Relaxed surfaces of CrPdW2O8 (Cmmm)

Miller indices refer to the conventional cell with roughly a = 6.5 Å, b = 6.8 Å, c = 6.1 Å. A slab's termination, or an adsorbate's site, needn't be the most stable one. Unless it was free, the lattice is the bulk crystal's, which may come from another functional.

A (010) slab (4 Cr, 32 O, 4 Pd and 8 W atoms, net moment 10.9 μB), relaxed in r2SCAN:
48
Lattice="6.0244 0 0 0 6.5424 0 0 0 27.6626" pbc="T T F"
O 0.022 6.538 7.404
O 3.029 6.538 7.38
W 1.541 6.538 8.415
Pd 3.036 3.266 8.546
O 1.436 1.898 8.625
O 4.629 1.904 8.596
O 1.436 4.635 8.625
O 4.629 4.629 8.596
W 4.55 6.538 8.77
Cr 0.017 3.266 8.865
O 3.025 6.538 9.87
O 5.984 6.538 9.986
O 0.001 3.266 10.763
O 3.002 3.266 10.98
O 1.346 1.395 12.094
O 4.668 1.396 12.094
W 1.481 3.266 12.116
O 1.346 5.138 12.094
O 4.668 5.137 12.094
Cr 0 6.538 12.094
Pd 3.001 6.538 12.062
W 4.539 3.266 12.195
O 3.015 3.266 13.404
O 0 3.266 13.533
O 0 6.538 14.077
O 3.015 6.538 14.206
W 4.539 6.538 15.414
O 1.346 1.867 15.516
O 4.668 1.866 15.516
Cr 0 3.266 15.516
Pd 3.001 3.266 15.548
O 1.346 4.666 15.516
O 4.668 4.667 15.516
W 1.481 6.538 15.494
O 3.002 6.538 16.63
O 0.001 6.538 16.847
O 5.984 3.266 17.624
O 3.025 3.266 17.739
Cr 0.017 6.538 18.745
W 4.55 3.266 18.84
O 1.436 1.364 18.985
O 4.629 1.358 19.014
O 1.436 5.169 18.985
O 4.629 5.175 19.014
Pd 3.036 6.538 19.064
W 1.541 3.266 19.194
O 0.022 3.266 20.206
O 3.029 3.266 20.23

A (101) slab (5 Cr, 40 O, 5 Pd and 10 W atoms, net moment 12.4 μB), relaxed in r2SCAN:
60
Lattice="6.7684 0 0 0 8.8936 0 0 0 28.5744" pbc="T T F"
O 1.711 8.441 7.313
W 1.346 8.083 8.925
O 0.356 6.563 8.957
O 6.338 0.23 9.196
O 2.943 7.315 9.595
O 4.832 5.112 9.678
O 6.688 2.955 9.77
Cr 0.074 4.862 9.827
O 2.021 4.863 9.877
O 1.7 0.752 10.031
Pd 4.55 0.295 10.189
W 3.454 5.653 10.627
W 6.768 1.385 10.656
O 6.715 4.949 11.675
O 3.489 0.523 11.94
O 1.406 2.614 11.945
O 4.483 6.913 11.852
Pd 6.645 6.979 11.872
O 5.456 2.572 12.047
O 3.486 4.408 12.004
Cr 3.486 2.416 12.062
O 1.979 6.945 12.067
O 0 0.168 12.191
W 0.125 3.437 13.032
W 3.19 7.894 13.021
O 3.35 2.403 13.944
O 2.062 0.033 14.111
O 1.228 4.556 14.142
Cr 0.029 0.086 14.189
O 0.118 2.022 14.151
Pd 3.414 4.533 14.189
O 5.6 4.51 14.236
O 6.709 7.043 14.226
O 4.765 0.14 14.267
O 3.477 6.663 14.434
W 6.702 5.629 15.345
W 3.638 1.172 15.356
O 0.059 0.005 16.186
O 4.848 2.121 16.31
O 1.371 6.494 16.33
Cr 3.341 6.65 16.315
O 3.341 4.658 16.374
O 5.421 6.452 16.433
O 3.338 8.543 16.437
Pd 0.182 2.087 16.505
O 2.344 2.153 16.526
O 0.112 4.117 16.702
W 3.374 3.413 17.75
W 0.06 7.681 17.721
Pd 2.278 8.771 18.188
O 5.127 8.314 18.346
O 4.806 4.202 18.5
Cr 6.753 4.204 18.55
O 0.139 6.111 18.607
O 1.995 3.954 18.699
O 3.884 1.751 18.782
O 0.489 8.836 19.181
O 6.472 2.503 19.42
W 5.481 0.983 19.452
O 5.117 0.625 21.064

A (010) slab (3 Cr, 24 O, 3 Pd and 6 W atoms, net moment 9.6 μB), relaxed in RPBE:
36
Lattice="6.0618 0 0 0 6.6395 0 0 0 24.4371" pbc="T T F"
O 2.616 6.636 6.269
O 5.872 6.636 7.251
W 1.68 6.636 7.705
O 1.455 1.922 8.097
O 1.455 4.711 8.097
Pd 3.082 3.317 8.304
O 4.703 1.937 8.603
O 4.703 4.696 8.603
Cr 0.092 3.317 8.733
W 4.805 6.636 8.815
O 2.971 6.636 9.139
O 5.941 6.636 10.181
O 0.04 3.317 10.793
O 3.045 3.317 10.967
O 1.414 1.39 12.2
O 4.645 1.397 12.2
W 1.519 3.317 12.2
W 4.535 3.317 12.2
O 1.414 5.243 12.2
O 4.645 5.236 12.2
Pd 3.025 6.636 12.2
Cr 6.058 6.636 12.2
O 3.045 3.317 13.434
O 0.04 3.317 13.607
O 5.941 6.636 14.22
O 2.971 6.636 15.262
W 4.805 6.636 15.586
Cr 0.092 3.317 15.667
O 4.703 1.937 15.798
O 4.703 4.696 15.798
Pd 3.082 3.317 16.097
O 1.455 1.922 16.304
O 1.455 4.711 16.304
W 1.68 6.636 16.696
O 5.872 6.636 17.149
O 2.616 6.636 18.131

A (010) slab with OH added as an adsorbate (3 Cr, 1 H, 25 O, 3 Pd and 6 W atoms, net moment 9.3 μB), relaxed in RPBE with the first 22 atoms held:
38
Lattice="6.0618 0 0 0 6.6395 0 0 0 24.4371" pbc="T T F"
O 2.616 6.636 5.019
O 5.872 6.636 6.001
W 1.68 6.636 6.455
O 1.455 1.922 6.847
O 1.455 4.711 6.847
Pd 3.082 3.317 7.054
O 4.703 1.937 7.353
O 4.703 4.696 7.353
Cr 0.092 3.317 7.483
W 4.805 6.636 7.565
O 2.971 6.636 7.889
O 5.941 6.636 8.931
O 0.04 3.317 9.543
O 3.045 3.317 9.717
O 1.414 1.39 10.95
O 4.645 1.397 10.95
W 1.519 3.317 10.95
W 4.535 3.317 10.95
O 1.414 5.243 10.95
O 4.645 5.236 10.95
Pd 3.025 6.636 10.95
Cr 6.058 6.636 10.95
O 0.013 3.317 12.162
O 3.046 3.316 12.188
O 6.009 6.634 13.047
O 3.29 6.636 14.328
W 5.132 0.016 14.585
O 5.055 1.932 14.912
O 5.046 4.717 14.962
Pd 3.439 3.323 15.181
O 1.842 4.702 15.443
O 1.864 1.932 15.487
Cr 0.38 3.353 15.504
W 2.077 0.012 15.828
O 0.212 0 16.126
O 0.072 3.307 17.28
O 2.993 6.617 17.276
H 5.627 4.074 17.607

A (010) slab with O2H added as an adsorbate (3 Cr, 1 H, 26 O, 3 Pd and 6 W atoms, net moment 9.3 μB), relaxed in RPBE with the first 22 atoms held:
39
Lattice="6.0618 0 0 0 6.6395 0 0 0 24.4371" pbc="T T F"
O 2.616 6.636 5.019
O 5.872 6.636 6.001
W 1.68 6.636 6.455
O 1.455 1.922 6.847
O 1.455 4.711 6.847
Pd 3.082 3.317 7.054
O 4.703 1.937 7.353
O 4.703 4.696 7.353
Cr 0.092 3.317 7.483
W 4.805 6.636 7.565
O 2.971 6.636 7.889
O 5.941 6.636 8.931
O 0.04 3.317 9.543
O 3.045 3.317 9.717
O 1.414 1.39 10.95
O 4.645 1.397 10.95
W 1.519 3.317 10.95
W 4.535 3.317 10.95
O 1.414 5.243 10.95
O 4.645 5.236 10.95
Pd 3.025 6.636 10.95
Cr 6.058 6.636 10.95
O 0.013 3.317 12.161
O 3.047 3.317 12.188
O 6.008 6.636 13.047
O 3.29 6.638 14.314
W 5.127 6.636 14.582
O 5.045 1.926 14.94
O 5.049 4.713 14.946
Pd 3.425 3.323 15.154
O 1.844 1.932 15.426
Cr 0.359 3.314 15.502
O 1.848 4.717 15.456
W 2.069 0.004 15.814
O 0.208 0.008 16.125
O 2.991 0.033 17.261
O 0.247 3.278 17.324
O 4.952 3.259 17.825
H 4.877 2.332 18.135

A (010) slab (3 Cr, 24 O, 3 Pd and 6 W atoms, net moment 10.4 μB), relaxed in RPBE with the first 22 atoms held:
36
Lattice="6.0618 0 0 0 6.6395 0 0 0 24.4371" pbc="T T F"
O 2.616 6.636 5.019
O 5.872 6.636 6.001
W 1.68 6.636 6.455
O 1.455 1.922 6.847
O 1.455 4.711 6.847
Pd 3.082 3.317 7.054
O 4.703 1.937 7.353
O 4.703 4.696 7.353
Cr 0.092 3.317 7.483
W 4.805 6.636 7.565
O 2.971 6.636 7.889
O 5.941 6.636 8.931
O 0.04 3.317 9.543
O 3.045 3.317 9.717
O 1.414 1.39 10.95
O 4.645 1.397 10.95
W 1.519 3.317 10.95
W 4.535 3.317 10.95
O 1.414 5.243 10.95
O 4.645 5.236 10.95
Pd 3.025 6.636 10.95
Cr 6.058 6.636 10.95
O 0.019 3.317 12.187
O 3.044 3.317 12.187
O 5.987 6.636 13.03
O 3.202 6.636 14.275
W 5.047 6.636 14.531
O 4.935 1.919 14.85
O 4.935 4.713 14.851
Cr 0.343 3.317 15.061
Pd 3.359 3.316 15.161
O 1.779 1.93 15.455
O 1.779 4.701 15.455
W 1.995 6.636 15.784
O 0.121 6.636 16.073
O 2.931 6.636 17.222
